Relaxed structures from a DFT study of CCN adsorbed on Co/Si-terminated CoSi(100)

They can include metastable forms and reference structures, such as a clean host or a free molecule. Learned potentials proposed many of the starting structures, and made any amorphous part.

A slab (C2Co48NSi48), relaxed in rev-vdW-DF2 with the first 48 atoms held:
99
Lattice="12.4992 0 0 -3.1248 9.3744 0 0 0 22.5" pbc="T T F"
Co 0 2.219 6
Co 6.25 2.219 6
Co 3.125 5.344 6
Co 9.374 5.344 6
Co 0 8.469 6
Co 6.25 8.469 6
Si 0.983 0 6.055
Si 7.232 0 6.055
Si 4.107 3.125 6.055
Si 10.357 3.125 6.055
Si 0.983 6.25 6.055
Si 7.232 6.25 6.055
Si 4.687 0.58 6.874
Si 10.937 0.58 6.874
Co 2.468 1.562 6.929
Co 8.718 1.562 6.929
Si 1.562 3.704 6.874
Si 7.812 3.704 6.874
Co -0.657 4.687 6.929
Co 5.593 4.687 6.929
Si -1.562 6.829 6.874
Si 4.687 6.829 6.874
Co 2.468 7.812 6.929
Co 8.718 7.812 6.929
Co 4.687 2.468 8.21
Co 10.937 2.468 8.21
Co 1.562 5.593 8.21
Co 7.812 5.593 8.21
Co -1.562 8.718 8.21
Co 4.687 8.718 8.21
Si 0.58 1.562 8.264
Si 6.829 1.562 8.264
Si 3.704 4.687 8.264
Si 9.954 4.687 8.264
Si 0.58 7.812 8.264
Si 6.829 7.812 8.264
Co 5.344 0 9.139
Co 11.594 0 9.139
Si 3.125 0.983 9.084
Si 9.374 0.983 9.084
Co 2.219 3.125 9.139
Co 8.469 3.125 9.139
Si 0 4.107 9.084
Si 6.25 4.107 9.084
Co -0.906 6.25 9.139
Co 5.344 6.25 9.139
Si 3.125 7.232 9.084
Si 9.374 7.232 9.084
Co 0.008 2.216 10.425
Co 6.275 2.207 10.409
Si 4.127 3.092 10.441
Co 3.142 5.338 10.427
Co 9.385 5.342 10.428
Co 0.01 8.475 10.432
Co 6.251 8.46 10.427
Si 0.98 0.007 10.506
Si 10.358 3.127 10.494
Si 0.987 6.266 10.5
Si 7.233 6.252 10.491
Si 4.108 9.368 10.49
Si 4.681 0.572 11.297
Si 10.937 0.564 11.302
Co 8.734 1.531 11.307
Co 2.464 1.573 11.337
Si 1.552 3.689 11.317
Si 7.827 3.695 11.3
Co -0.639 4.672 11.302
Co 5.64 4.657 11.273
Si -1.559 6.83 11.304
Si 4.675 6.822 11.334
Co 2.476 7.805 11.339
Co 8.724 7.784 11.313
Co 4.744 2.485 12.571
Co 10.982 2.484 12.609
Si 3.758 4.556 12.587
Co 1.631 5.58 12.603
Co 7.84 5.611 12.621
Co -1.526 8.748 12.627
Co 4.731 8.751 12.624
Si 6.866 1.572 12.829
Si 9.981 4.684 12.848
Si 0.609 1.549 12.886
Si 0.611 7.832 12.893
Si 6.825 7.762 12.851
Co 5.283 0.074 13.448
Co 8.473 3.076 13.398
Co -0.911 6.213 13.409
Co 8.444 9.31 13.401
Si 9.468 0.942 13.471
Si 3.182 0.978 13.5
Si 6.347 4.046 13.475
Si 0.032 4.082 13.458
Co 5.295 6.144 13.455
Si 9.466 7.192 13.465
Co 2.19 3.072 13.552
Si 3.161 7.496 13.628
C 3.308 5.723 14.088
C 2.9 4.744 15.001
N 2.564 3.758 15.583

A slab (C2Co48NSi48), relaxed in rev-vdW-DF2 with the first 48 atoms held:
99
Lattice="12.4992 0 0 -3.1248 9.3744 0 0 0 22.5" pbc="T T F"
Co 0 2.219 6
Co 6.25 2.219 6
Co 3.125 5.344 6
Co 9.374 5.344 6
Co 0 8.469 6
Co 6.25 8.469 6
Si 0.983 0 6.055
Si 7.232 0 6.055
Si 4.107 3.125 6.055
Si 10.357 3.125 6.055
Si 0.983 6.25 6.055
Si 7.232 6.25 6.055
Si 4.687 0.58 6.874
Si 10.937 0.58 6.874
Co 2.468 1.562 6.929
Co 8.718 1.562 6.929
Si 1.562 3.704 6.874
Si 7.812 3.704 6.874
Co -0.657 4.687 6.929
Co 5.593 4.687 6.929
Si -1.562 6.829 6.874
Si 4.687 6.829 6.874
Co 2.468 7.812 6.929
Co 8.718 7.812 6.929
Co 4.687 2.468 8.21
Co 10.937 2.468 8.21
Co 1.562 5.593 8.21
Co 7.812 5.593 8.21
Co -1.562 8.718 8.21
Co 4.687 8.718 8.21
Si 0.58 1.562 8.264
Si 6.829 1.562 8.264
Si 3.704 4.687 8.264
Si 9.954 4.687 8.264
Si 0.58 7.812 8.264
Si 6.829 7.812 8.264
Co 5.344 0 9.139
Co 11.594 0 9.139
Si 3.125 0.983 9.084
Si 9.374 0.983 9.084
Co 2.219 3.125 9.139
Co 8.469 3.125 9.139
Si 0 4.107 9.084
Si 6.25 4.107 9.084
Co -0.906 6.25 9.139
Co 5.344 6.25 9.139
Si 3.125 7.232 9.084
Si 9.374 7.232 9.084
Co 0.023 2.214 10.424
Co 6.262 2.213 10.434
Co 3.124 5.339 10.431
Co 9.376 5.346 10.426
Co 0.026 8.46 10.413
Co 6.242 8.463 10.42
Si -2.125 9.353 10.441
Si 7.235 0.006 10.522
Si 4.109 3.131 10.492
Si 10.361 3.139 10.482
Si 0.985 6.247 10.496
Si 7.222 6.249 10.496
Si 4.698 0.576 11.304
Si 10.921 0.55 11.289
Co 2.519 1.544 11.273
Co 8.749 1.54 11.343
Si 1.541 3.7 11.341
Si 7.811 3.704 11.294
Co -0.649 4.685 11.324
Co 5.589 4.663 11.315
Si -1.568 6.819 11.285
Si 4.682 6.826 11.312
Co 2.493 7.787 11.321
Co 8.711 7.801 11.326
Si 0.685 1.441 12.627
Co 11.014 2.432 12.579
Co 4.7 2.493 12.632
Co 1.602 5.619 12.637
Co 7.843 5.62 12.615
Co -1.52 8.726 12.561
Co 4.755 8.765 12.679
Si 9.985 4.707 12.848
Si 0.611 7.825 12.833
Si 6.839 7.781 12.83
Si 6.835 1.579 12.87
Si 3.685 4.632 12.866
Co 8.454 3.114 13.388
Co 5.303 6.192 13.412
Co -0.97 6.318 13.433
Co 2.206 9.336 13.408
Co 8.506 9.295 13.432
Si 3.204 0.927 13.482
Co 2.093 3.017 13.497
Si 6.327 4.08 13.466
Si 3.214 7.201 13.482
Si 9.438 7.202 13.494
Si 9.349 0.998 13.625
Si 0.027 4.379 13.648
C 0.047 2.6 14.155
C 11.565 1.632 14.399
N 10.643 0.868 14.965

A slab (C2Co48NSi48), relaxed in rev-vdW-DF2 with the first 48 atoms held:
99
Lattice="12.4992 0 0 -3.1248 9.3744 0 0 0 22.5" pbc="T T F"
Co 0 2.219 6
Co 6.25 2.219 6
Co 3.125 5.344 6
Co 9.374 5.344 6
Co 0 8.469 6
Co 6.25 8.469 6
Si 0.983 0 6.055
Si 7.232 0 6.055
Si 4.107 3.125 6.055
Si 10.357 3.125 6.055
Si 0.983 6.25 6.055
Si 7.232 6.25 6.055
Si 4.687 0.58 6.874
Si 10.937 0.58 6.874
Co 2.468 1.562 6.929
Co 8.718 1.562 6.929
Si 1.562 3.704 6.874
Si 7.812 3.704 6.874
Co -0.657 4.687 6.929
Co 5.593 4.687 6.929
Si -1.562 6.829 6.874
Si 4.687 6.829 6.874
Co 2.468 7.812 6.929
Co 8.718 7.812 6.929
Co 4.687 2.468 8.21
Co 10.937 2.468 8.21
Co 1.562 5.593 8.21
Co 7.812 5.593 8.21
Co -1.562 8.718 8.21
Co 4.687 8.718 8.21
Si 0.58 1.562 8.264
Si 6.829 1.562 8.264
Si 3.704 4.687 8.264
Si 9.954 4.687 8.264
Si 0.58 7.812 8.264
Si 6.829 7.812 8.264
Co 5.344 0 9.139
Co 11.594 0 9.139
Si 3.125 0.983 9.084
Si 9.374 0.983 9.084
Co 2.219 3.125 9.139
Co 8.469 3.125 9.139
Si 0 4.107 9.084
Si 6.25 4.107 9.084
Co -0.906 6.25 9.139
Co 5.344 6.25 9.139
Si 3.125 7.232 9.084
Si 9.374 7.232 9.084
Co 0.012 2.218 10.428
Co 6.268 2.213 10.441
Co 3.136 5.335 10.428
Co 9.378 5.338 10.424
Co 0.006 8.467 10.424
Co 6.27 8.464 10.413
Si 0.985 0.008 10.494
Si 4.115 3.132 10.516
Si 10.357 3.127 10.491
Si 0.98 6.247 10.493
Si 7.234 6.25 10.482
Si 4.121 9.352 10.453
Si 4.683 0.565 11.306
Si 10.947 0.577 11.3
Co 2.498 1.547 11.314
Co 8.75 1.538 11.288
Si 1.569 3.7 11.305
Si 7.799 3.702 11.334
Co -0.649 4.66 11.309
Co 5.602 4.682 11.336
Si -1.564 6.817 11.301
Si 4.675 6.827 11.288
Co 2.474 7.795 11.292
Co 8.73 7.79 11.303
Co 4.766 2.445 12.646
Co 10.97 2.491 12.617
Co 1.6 5.622 12.612
Co 7.869 5.651 12.609
Co -1.525 8.739 12.605
Co 4.736 8.739 12.586
Si 6.889 1.429 12.676
Si 0.612 1.56 12.846
Si 9.96 4.653 12.836
Si 0.596 7.79 12.842
Si 6.863 7.834 12.83
Si 3.736 4.703 12.885
Co 2.213 3.088 13.411
Co 8.445 3.054 13.444
Co -0.928 6.188 13.402
Co 5.279 6.333 13.431
Co 2.16 9.309 13.439
Co 8.472 9.334 13.399
Si 3.179 0.948 13.482
Si 9.473 0.937 13.481
Si 0.096 4.072 13.465
Si 3.174 7.226 13.475
Si 9.469 7.202 13.469
Si 6.3 4.395 13.585
C 6.439 2.64 14.099
C 6.217 2.05 15.362
N 6.033 1.508 16.384

A slab (C2Co48NSi48), relaxed in rev-vdW-DF2 with the first 48 atoms held:
99
Lattice="12.4992 0 0 -3.1248 9.3744 0 0 0 22.5" pbc="T T F"
Co 0 2.219 6
Co 6.25 2.219 6
Co 3.125 5.344 6
Co 9.374 5.344 6
Co 0 8.469 6
Co 6.25 8.469 6
Si 0.983 0 6.055
Si 7.232 0 6.055
Si 4.107 3.125 6.055
Si 10.357 3.125 6.055
Si 0.983 6.25 6.055
Si 7.232 6.25 6.055
Si 4.687 0.58 6.874
Si 10.937 0.58 6.874
Co 2.468 1.562 6.929
Co 8.718 1.562 6.929
Si 1.562 3.704 6.874
Si 7.812 3.704 6.874
Co -0.657 4.687 6.929
Co 5.593 4.687 6.929
Si -1.562 6.829 6.874
Si 4.687 6.829 6.874
Co 2.468 7.812 6.929
Co 8.718 7.812 6.929
Co 4.687 2.468 8.21
Co 10.937 2.468 8.21
Co 1.562 5.593 8.21
Co 7.812 5.593 8.21
Co -1.562 8.718 8.21
Co 4.687 8.718 8.21
Si 0.58 1.562 8.264
Si 6.829 1.562 8.264
Si 3.704 4.687 8.264
Si 9.954 4.687 8.264
Si 0.58 7.812 8.264
Si 6.829 7.812 8.264
Co 5.344 0 9.139
Co 11.594 0 9.139
Si 3.125 0.983 9.084
Si 9.374 0.983 9.084
Co 2.219 3.125 9.139
Co 8.469 3.125 9.139
Si 0 4.107 9.084
Si 6.25 4.107 9.084
Co -0.906 6.25 9.139
Co 5.344 6.25 9.139
Si 3.125 7.232 9.084
Si 9.374 7.232 9.084
Co 0.006 2.218 10.43
Co 6.272 2.216 10.426
Co 3.124 5.349 10.437
Co 9.384 5.335 10.422
Co 0.012 8.464 10.417
Co 6.256 8.47 10.426
Si 0.979 0.004 10.471
Si 4.114 3.128 10.484
Si 10.357 3.123 10.502
Si 0.981 6.246 10.504
Si 7.232 6.249 10.49
Si 4.105 9.366 10.512
Si 4.708 0.586 11.281
Si 10.943 0.574 11.308
Co 2.492 1.534 11.286
Co 8.743 1.539 11.32
Si 1.566 3.686 11.291
Si 7.825 3.698 11.303
Co 5.616 4.662 11.298
Si -1.572 6.825 11.278
Si 4.698 6.822 11.308
Co 8.724 7.788 11.299
Co -0.647 4.662 11.357
Co 2.496 7.761 11.381
Co 4.755 2.513 12.597
Co 10.975 2.49 12.646
Co 1.58 5.553 12.641
Co 7.873 5.625 12.61
Co 4.733 8.733 12.643
Co -1.54 8.754 12.578
Si 0.572 7.91 12.729
Si 0.631 1.508 12.832
Si 3.76 4.694 12.82
Si 9.988 4.701 12.824
Si 6.863 7.804 12.847
Si 6.877 1.558 12.859
Co 2.258 3.044 13.369
Co 8.473 3.091 13.41
Co 5.367 6.2 13.401
Co -0.89 6.319 13.425
Co 8.456 9.325 13.415
Co 2.207 9.367 13.365
Si 9.457 0.943 13.481
Si 3.234 0.965 13.46
Si 0.099 3.867 13.484
Si 6.359 4.077 13.464
Si 9.463 7.215 13.471
Si 3.298 7.227 13.668
C 0.473 5.392 14.465
C 1.554 6.067 14.876
N 2.461 6.827 15.252
